Relaxed structures: Fm-3m Ir(100) on C2/m Al2O3(100)

9 cells of Ir(100) on 4 of Al2O3(100), with [01-1] along [021]; the film is strained by +1.0% and −2.4% in the plane and +0.7% along its normal. The learned potential PET-MAD placed the film on the substrate, for up to three pairs of terminations. DFT then relaxed up to 6 Å on each side of the interface, with the rest of the substrate held and the rest of the film rigid, and the same atoms of each slab alone.

The interface (Al64Ir63O96), relaxed in r2SCAN+rVV10:
223
Lattice="5.8057 5.6097 0 -5.8057 5.6097 0 0 0 48" pbc="T T F"
O -4.355 4.311 6.62
O -1.452 4.311 6.62
O 1.451 4.311 6.62
O 4.354 4.311 6.62
O -4.354 6.749 6.595
O -1.451 6.749 6.595
O 1.452 6.749 6.595
O 4.355 6.749 6.595
Al -2.903 5.534 6.853
Al 0 5.534 6.853
Al 2.903 5.534 6.853
Al 0 11.144 6.853
Al -1.451 2.719 7.433
Al 1.452 2.719 7.433
Al -1.451 8.329 7.433
Al 1.452 8.329 7.433
O 0.001 2.703 8.448
O -2.902 8.312 8.448
O 0.001 8.312 8.448
O 2.903 8.312 8.448
O -2.902 5.559 8.672
O 0.001 5.559 8.672
O 2.904 5.559 8.672
O 0.001 11.168 8.672
Al -4.354 5.522 9.639
Al -1.451 5.522 9.639
Al 1.452 5.522 9.639
Al 4.355 5.522 9.639
Al 0.001 2.798 10.33
Al -2.902 8.408 10.33
Al 0.001 8.408 10.33
Al 2.904 8.408 10.33
O -1.451 3.965 10.422
O 1.452 3.965 10.422
O -1.451 9.575 10.422
O 1.452 9.575 10.422
O -1.451 1.454 10.528
O 1.452 1.454 10.528
O -1.451 7.064 10.528
O 1.452 7.064 10.528
O 0 2.636 12.276
O -2.903 8.245 12.276
O 0 8.245 12.276
O 2.903 8.245 12.276
O 0 0.106 12.404
O -2.903 5.715 12.404
O 0 5.715 12.404
O 2.903 5.715 12.404
Al -4.354 6.894 12.446
Al -1.451 6.894 12.446
Al 1.451 6.894 12.446
Al 4.354 6.894 12.446
Al -2.903 4.162 13.214
Al 0 4.162 13.214
Al 2.903 4.162 13.214
Al 0 9.772 13.214
O -1.451 4.113 14.196
O 1.451 4.113 14.196
O -1.451 9.723 14.196
O 1.451 9.723 14.196
O -1.451 1.406 14.305
O 1.451 1.406 14.305
O -1.451 7.016 14.305
O 1.451 7.016 14.305
Al 0 1.357 15.286
Al -2.903 6.966 15.286
Al 0 6.966 15.286
Al 2.903 6.966 15.286
Al -4.354 4.235 16.054
Al -1.451 4.235 16.054
Al 1.451 4.235 16.054
Al 4.354 4.235 16.054
O -2.903 5.413 16.096
O 0 5.413 16.096
O 2.903 5.413 16.096
O 0 11.023 16.096
O -2.903 2.883 16.224
O 0 2.883 16.224
O 2.903 2.883 16.224
O 0 8.493 16.224
O -1.451 4.061 17.978
O 1.451 4.061 17.978
O -1.451 9.671 17.978
O 1.451 9.671 17.978
O -1.451 1.531 18.106
O 1.451 1.531 18.106
Al 0 2.709 18.148
O -1.451 7.141 18.106
O 1.451 7.141 18.106
Al -2.903 8.319 18.148
Al 0 8.319 18.148
Al 2.903 8.319 18.148
Al -4.354 5.587 18.916
Al -1.451 5.587 18.916
Al 1.451 5.587 18.916
Al 4.354 5.587 18.916
O -2.903 5.538 19.898
O 0 5.538 19.898
O 2.903 5.538 19.898
O 0 11.148 19.898
O -2.903 2.831 20.006
O 0 2.831 20.006
O 2.903 2.831 20.006
O 0 8.441 20.006
Al -1.451 2.782 20.988
Al 1.451 2.782 20.988
Al -1.451 8.392 20.988
Al 1.451 8.392 20.988
Al 0 0.05 21.756
Al -2.903 5.66 21.756
Al 0 5.66 21.756
Al 2.903 5.66 21.756
O -4.354 6.838 21.798
O -1.451 6.838 21.798
O 1.451 6.838 21.798
O 4.354 6.838 21.798
O -4.354 4.308 21.926
O -1.451 4.308 21.926
O 1.451 4.308 21.926
O 4.354 4.308 21.926
O -2.902 5.501 23.696
O -0.011 5.482 23.686
O 2.903 5.467 23.681
O 0.012 11.091 23.685
O 2.905 2.938 23.811
O -2.902 2.972 23.796
O 0.014 2.955 23.803
Al -1.445 4.134 23.85
O -0.013 8.563 23.803
Al 1.459 4.124 23.858
Al -1.456 9.734 23.858
Al 1.446 9.743 23.85
Al 0.036 1.402 24.612
Al -0.034 7.011 24.614
Al 2.902 7.017 24.575
Al -2.9 7.013 24.659
O 1.44 6.967 25.53
O 4.366 6.966 25.525
O 1.464 4.192 25.734
O -4.363 4.266 25.711
O -1.44 4.269 25.71
O -4.344 6.989 25.659
O -1.457 6.991 25.664
O -1.459 9.798 25.735
Al -2.901 4.205 26.68
Al 0.003 4.21 26.707
Al 2.905 4.2 26.735
Al 0.001 9.82 26.71
Al 1.49 7.011 27.364
Al 4.322 7.012 27.358
O 2.907 8.225 27.382
Al 1.403 1.378 27.547
O 2.907 5.784 27.501
O -0.076 0.151 27.554
O -0.075 2.653 27.554
O 0.081 5.758 27.56
Al -1.402 6.986 27.553
O 0.082 8.267 27.57
O -2.904 5.701 27.669
O -2.903 8.267 27.666
Ir 2.887 3.07 29.929
Ir -2.918 4.985 29.924
Ir -0.958 3.058 29.977
Ir 0.925 4.952 30.024
Ir 4.845 4.952 30.03
Ir 2.885 6.809 30.004
Ir 0.921 8.669 29.969
Ir 0.974 1.214 30.118
Ir -1.008 6.824 30.122
Ir -2.92 3.074 31.789
Ir 2.885 4.945 31.846
Ir -0.992 1.214 31.903
Ir 0.963 3.103 31.887
Ir -4.835 4.921 31.883
Ir -1.005 4.922 31.887
Ir -2.921 6.822 31.895
Ir 0.959 6.824 31.901
Ir -0.996 8.712 31.89
Ir 0.949 1.206 33.809
Ir -0.987 3.075 33.815
Ir 2.886 3.082 33.809
Ir -2.92 4.939 33.8
Ir 0.949 4.957 33.814
Ir 4.822 4.957 33.814
Ir -0.983 6.816 33.809
Ir 2.886 6.823 33.816
Ir 0.954 8.684 33.814
Ir -0.985 1.209 35.765
Ir -2.92 3.079 35.765
Ir 0.95 3.079 35.765
Ir -4.855 4.949 35.765
Ir -0.985 4.949 35.765
Ir 2.886 4.949 35.765
Ir -2.92 6.818 35.765
Ir 0.95 6.818 35.765
Ir -0.985 8.688 35.765
Ir 0.951 1.208 37.706
Ir -0.984 3.078 37.706
Ir 2.887 3.078 37.706
Ir -2.919 4.948 37.706
Ir 0.951 4.948 37.706
Ir 4.822 4.948 37.706
Ir -0.984 6.818 37.706
Ir 2.887 6.817 37.706
Ir 0.951 8.687 37.706
Ir -0.983 1.207 39.643
Ir -2.918 3.077 39.643
Ir 0.953 3.077 39.643
Ir -4.853 4.947 39.643
Ir -0.983 4.947 39.643
Ir 2.888 4.947 39.643
Ir -2.918 6.817 39.643
Ir 0.953 6.817 39.643
Ir -0.982 8.687 39.643
Ir 0.956 1.206 41.483
Ir -0.98 3.076 41.483
Ir 2.891 3.076 41.483
Ir -2.915 4.946 41.483
Ir 0.956 4.946 41.483
Ir 4.826 4.946 41.483
Ir -0.98 6.816 41.483
Ir 2.891 6.816 41.483
Ir 0.956 8.686 41.483

The strained slab of Fm-3m Ir(100) alone (Ir63), relaxed in r2SCAN+rVV10:
63
Lattice="5.8057 5.6097 0 -5.8057 5.6097 0 0 0 25.6" pbc="T T F"
Ir 0.958 1.175 7.052
Ir -0.978 3.045 7.052
Ir 2.893 3.045 7.052
Ir -2.913 4.915 7.052
Ir 0.957 4.915 7.052
Ir 4.828 4.915 7.052
Ir -0.978 6.785 7.052
Ir 2.892 6.784 7.052
Ir 0.957 8.654 7.052
Ir -0.978 1.175 8.91
Ir -2.913 3.045 8.91
Ir 0.957 3.045 8.91
Ir -4.848 4.915 8.91
Ir -0.978 4.915 8.91
Ir 2.893 4.915 8.91
Ir -2.913 6.785 8.91
Ir 0.957 6.785 8.91
Ir -0.978 8.655 8.91
Ir 0.957 1.175 10.849
Ir -0.978 3.045 10.849
Ir 2.893 3.045 10.849
Ir -2.913 4.915 10.849
Ir 0.957 4.915 10.849
Ir 4.828 4.915 10.849
Ir -0.978 6.785 10.849
Ir 2.893 6.785 10.849
Ir 0.957 8.655 10.848
Ir -0.979 1.175 12.8
Ir -2.914 3.045 12.8
Ir 0.956 3.045 12.8
Ir -4.849 4.915 12.8
Ir -0.979 4.915 12.8
Ir 2.892 4.915 12.8
Ir -2.914 6.785 12.8
Ir 0.956 6.785 12.8
Ir -0.979 8.655 12.8
Ir 0.957 1.174 14.741
Ir -0.978 3.044 14.741
Ir 2.893 3.044 14.741
Ir -2.913 4.914 14.741
Ir 0.957 4.914 14.741
Ir 4.828 4.914 14.741
Ir -0.978 6.784 14.741
Ir 2.893 6.784 14.741
Ir 0.957 8.654 14.741
Ir -0.977 1.174 16.677
Ir -2.912 3.043 16.677
Ir 0.959 3.043 16.677
Ir -4.847 4.913 16.677
Ir -0.977 4.913 16.677
Ir 2.894 4.913 16.677
Ir -2.912 6.783 16.677
Ir 0.959 6.783 16.677
Ir -0.977 8.653 16.677
Ir 0.962 1.173 18.518
Ir -0.974 3.043 18.518
Ir 2.897 3.043 18.518
Ir -2.909 4.913 18.518
Ir 0.962 4.913 18.518
Ir 4.832 4.913 18.518
Ir -0.974 6.783 18.518
Ir 2.897 6.783 18.518
Ir 0.962 8.653 18.518
